Relaxed structures from a DFT study of the Σ9 (111)/(-1-15)[1-10] asymmetric tilt grain boundary in fcc Au

They can include metastable forms and reference structures, such as a clean host or a free molecule. Learned potentials proposed many of the starting structures, and made any amorphous part.

The cleaved cell (Au6), relaxed in r2SCAN with forces of up to 0.16 eV/Å left:
6
Lattice="2.9164 0 0 -1.4582 2.5257 0 0 0 27.2876" pbc="T T F"
Au 0.003 1.686 7.724
Au 1.461 0.844 10.092
Au 0.003 0.002 12.461
Au 0.003 1.686 14.826
Au 1.461 0.844 17.196
Au 0.003 0.002 19.564
